Relaxed structures: P63/mmc Mg(0001) on Pm-3m ScPt(111)

9 cells of Mg(0001) on 4 of ScPt(111), with [2-1-10] along [10-1]; the film is strained by −1.5% and −1.5% in the plane and +0.8% along its normal. The learned potential PET-MAD placed the film on the substrate, for up to three pairs of terminations. DFT then relaxed up to 6 Å on each side of the interface, with the rest of the substrate held and the rest of the film rigid, and the same atoms of each slab alone.

The interface (Mg45Pt28Sc28), relaxed in r2SCAN+rVV10:
101
Lattice="9.2831 0 0 -4.6415 8.0394 0 0 0 38.4" pbc="T T F"
Sc 0.002 2.678 6.953
Sc 4.643 2.678 6.953
Sc -2.319 6.698 6.953
Sc 2.322 6.698 6.953
Pt 2.32 1.336 7.867
Pt 6.962 1.336 7.867
Pt -0.001 5.356 7.867
Pt 4.641 5.356 7.867
Sc -2.318 4.017 8.703
Sc 2.323 4.017 8.703
Sc -4.639 8.037 8.703
Sc 0.003 8.037 8.703
Pt 0.002 2.677 9.642
Pt 4.643 2.677 9.642
Pt -2.319 6.697 9.642
Pt 2.323 6.697 9.642
Sc 2.323 1.338 10.625
Sc 6.965 1.338 10.625
Sc 0.002 5.357 10.625
Sc 4.644 5.357 10.625
Pt 0 0 11.507
Pt 4.642 0 11.507
Pt -2.321 4.019 11.507
Pt 2.321 4.019 11.507
Sc 0 2.68 12.472
Sc 4.641 2.68 12.472
Sc -2.321 6.699 12.472
Sc 2.321 6.699 12.472
Pt 2.321 1.34 13.42
Pt 6.962 1.34 13.42
Pt 0 5.36 13.42
Pt 4.641 5.36 13.42
Sc 4.636 0.034 14.365
Sc 9.274 0.003 14.389
Sc 2.346 4.003 14.361
Sc 6.928 4.006 14.365
Pt -0.005 2.681 15.29
Pt -2.327 6.703 15.285
Pt 2.317 6.696 15.291
Pt 4.637 2.679 15.523
Sc 2.322 1.348 16.249
Sc 4.633 5.349 16.248
Sc -0.013 5.364 16.186
Sc 6.943 1.347 16.251
Pt 4.631 0.044 17.139
Pt 2.337 4.006 17.132
Pt 6.916 4.001 17.138
Pt 9.274 0.001 17.163
Sc -0.003 2.669 18.05
Sc -2.332 6.701 18.053
Sc 2.325 6.701 18.05
Sc 4.634 2.679 18.379
Pt -0.005 5.357 18.876
Pt 2.193 1.266 19.013
Pt 7.075 1.27 19.015
Pt 4.637 5.499 19.013
Mg -2.141 4.124 19.863
Mg 2.131 4.124 19.858
Mg -0.005 7.823 19.863
Mg -0.011 1.822 20.926
Mg -3.084 7.134 20.919
Mg 3.054 7.13 20.927
Mg 3.096 1.79 21.387
Mg 6.174 1.789 21.393
Mg 4.635 4.454 21.387
Mg 0 5.353 21.845
Mg 9.264 0.004 23.53
Mg -1.497 2.761 23.649
Mg 1.468 2.763 23.639
Mg -3.002 5.365 23.647
Mg 2.977 5.375 23.638
Mg -1.512 7.947 23.647
Mg 1.495 7.944 23.649
Mg 4.633 2.678 23.806
Mg -0.023 1.793 26.229
Mg 3.071 1.793 26.229
Mg 6.166 1.793 26.229
Mg -1.57 4.473 26.229
Mg 1.524 4.473 26.229
Mg 4.619 4.473 26.229
Mg -3.117 7.153 26.229
Mg -0.023 7.153 26.229
Mg 3.071 7.153 26.229
Mg 3.073 0.005 28.843
Mg 6.167 0.005 28.843
Mg 9.262 0.005 28.843
Mg 1.526 2.685 28.843
Mg 4.62 2.685 28.843
Mg 7.714 2.685 28.843
Mg -0.022 5.365 28.843
Mg 3.073 5.365 28.843
Mg 6.167 5.365 28.843
Mg -0.023 1.793 31.478
Mg 3.072 1.793 31.478
Mg 6.166 1.793 31.478
Mg -1.57 4.473 31.478
Mg 1.525 4.473 31.478
Mg 4.619 4.473 31.478
Mg -3.117 7.153 31.478
Mg -0.023 7.153 31.478
Mg 3.072 7.153 31.478

The strained slab of P63/mmc Mg(0001) alone (Mg45), relaxed in r2SCAN+rVV10:
45
Lattice="9.2831 0 0 -4.6415 8.0394 0 0 0 24" pbc="T T F"
Mg -0.013 1.782 6.755
Mg 3.085 1.78 6.753
Mg 6.179 1.784 6.757
Mg -1.558 4.465 6.764
Mg 1.536 4.462 6.759
Mg 4.631 4.46 6.754
Mg -3.106 7.142 6.758
Mg -0.009 7.143 6.757
Mg 3.085 7.141 6.757
Mg 1.54 2.675 9.389
Mg 4.633 2.676 9.39
Mg 7.728 2.677 9.39
Mg -0.006 5.356 9.393
Mg 3.086 5.356 9.391
Mg 6.18 5.357 9.39
Mg -1.555 8.036 9.388
Mg 1.54 8.037 9.387
Mg 4.633 8.037 9.393
Mg -0.011 1.782 11.997
Mg 3.084 1.782 11.997
Mg 6.178 1.782 11.997
Mg -1.558 4.462 11.997
Mg 1.536 4.462 11.997
Mg 4.631 4.462 11.997
Mg -3.105 7.141 11.997
Mg -0.011 7.141 11.997
Mg 3.084 7.141 11.997
Mg 1.538 2.674 14.611
Mg 4.632 2.674 14.611
Mg 7.726 2.674 14.611
Mg -0.009 5.354 14.611
Mg 3.085 5.354 14.611
Mg 6.179 5.354 14.611
Mg -1.557 8.033 14.611
Mg 1.538 8.033 14.611
Mg 4.632 8.033 14.611
Mg -0.01 1.782 17.247
Mg 3.084 1.782 17.247
Mg 6.178 1.782 17.247
Mg -1.558 4.462 17.247
Mg 1.537 4.462 17.247
Mg 4.631 4.462 17.247
Mg -3.105 7.142 17.247
Mg -0.011 7.142 17.247
Mg 3.084 7.142 17.247

The interface (Mg45Pt28Sc28), relaxed in r2SCAN+rVV10:
101
Lattice="9.2831 0 0 -4.6415 8.0394 0 0 0 38.4" pbc="T T F"
Pt 2.318 1.334 6.805
Pt 6.959 1.334 6.805
Pt -0.003 5.353 6.805
Pt 4.639 5.353 6.805
Sc 2.316 4.014 7.261
Sc 6.958 4.014 7.261
Sc -0.004 8.034 7.261
Sc 4.637 8.034 7.261
Pt -0.006 2.675 8.457
Pt 4.636 2.675 8.457
Pt -2.327 6.695 8.457
Pt 2.315 6.695 8.457
Sc 2.316 1.336 9.295
Sc 6.957 1.336 9.295
Sc -0.005 5.356 9.295
Sc 4.637 5.356 9.295
Pt 2.316 4.019 10.16
Pt 6.957 4.019 10.16
Pt -0.005 8.038 10.16
Pt 4.636 8.038 10.16
Sc -0.002 2.678 11.174
Sc 4.639 2.678 11.174
Sc -2.323 6.697 11.174
Sc 2.318 6.697 11.174
Pt 2.321 1.34 12.1
Pt 6.962 1.34 12.1
Pt 0 5.36 12.1
Pt 4.641 5.36 12.1
Sc 0 0 13.047
Sc 4.641 0 13.047
Sc -2.321 4.02 13.047
Sc 2.321 4.02 13.047
Pt 4.615 2.696 13.934
Pt -0.025 2.727 14.117
Pt -2.333 6.707 14.123
Pt 2.267 6.698 14.117
Sc 2.27 1.333 14.921
Sc 6.986 1.326 14.924
Sc 4.622 5.407 14.921
Sc -0.02 5.371 14.953
Pt 9.268 0.009 15.814
Pt 4.626 0.019 15.86
Pt 2.293 4.035 15.878
Pt 6.938 4.022 15.86
Sc 4.622 2.691 16.673
Sc -0.027 2.86 16.961
Sc -2.196 6.627 16.964
Sc 2.151 6.632 16.961
Pt 2.292 1.341 17.626
Pt 6.941 1.352 17.624
Pt 4.626 5.383 17.626
Sc 9.251 0.018 18.435
Pt -0.002 5.361 18.553
Sc 4.623 0.237 18.669
Sc 2.507 3.912 18.663
Sc 6.747 3.917 18.669
Mg 1.796 1.037 20.613
Mg 4.642 5.966 20.614
Mg 7.498 1.031 20.66
Mg -0.001 3.57 20.656
Mg -1.53 6.244 20.678
Mg 1.55 6.256 20.655
Mg 4.646 0.884 21.596
Mg 3.091 3.575 21.593
Mg 6.199 3.574 21.597
Mg 0.015 1.803 23.427
Mg -3.067 7.132 23.449
Mg 3.089 7.127 23.427
Mg -1.486 4.485 23.836
Mg 1.509 4.49 23.837
Mg 0.015 7.086 23.836
Mg 3.062 1.762 23.925
Mg 6.249 1.753 23.922
Mg 4.648 4.509 23.924
Mg 1.553 0.891 26.377
Mg 4.647 0.891 26.377
Mg 7.742 0.891 26.377
Mg 0.006 3.571 26.377
Mg 3.1 3.571 26.377
Mg 6.194 3.571 26.377
Mg -1.541 6.251 26.377
Mg 1.553 6.251 26.377
Mg 4.647 6.251 26.377
Mg 0.007 1.783 28.991
Mg 3.102 1.783 28.991
Mg 6.196 1.783 28.991
Mg -1.54 4.463 28.991
Mg 1.554 4.463 28.991
Mg 4.649 4.463 28.991
Mg -3.087 7.143 28.991
Mg 0.007 7.143 28.991
Mg 3.101 7.143 28.991
Mg 1.553 0.891 31.626
Mg 4.647 0.891 31.626
Mg 7.742 0.891 31.626
Mg 0.006 3.571 31.626
Mg 3.1 3.571 31.626
Mg 6.195 3.571 31.626
Mg -1.541 6.251 31.626
Mg 1.553 6.251 31.626
Mg 4.647 6.251 31.626
